Relaxed surfaces of NaTe3La4As2 (R-3m)

Miller indices refer to the conventional cell with roughly a = 4.5 Å, c = 56.4 Å. A slab's termination, or an adsorbate's site, needn't be the most stable one. Unless it was free, the lattice is the bulk crystal's, which may come from another functional.

A (0001) slab with As2La4Te3 beyond the crystal's formula (As4La8NaTe6), relaxed in r2SCAN:
19
Lattice="4.4902 0 0 -2.2451 3.8886 0 0 0 48.9291" pbc="T T F"
Te 0 0 7.802
La 0 2.592 9.48
As 2.245 1.296 11.51
La 0 0 13.016
Te 0 2.592 15.145
La 2.245 1.296 17.203
As 0 0 18.836
La 0 2.592 20.629
Te 2.245 1.296 22.514
Na 0 0 24.465
Te 0 2.592 26.415
La 2.245 1.296 28.3
As 0 0 30.093
La 0 2.592 31.726
Te 2.245 1.296 33.784
La 0 0 35.913
As 0 2.592 37.419
La 2.245 1.296 39.449
Te 0 0 41.127
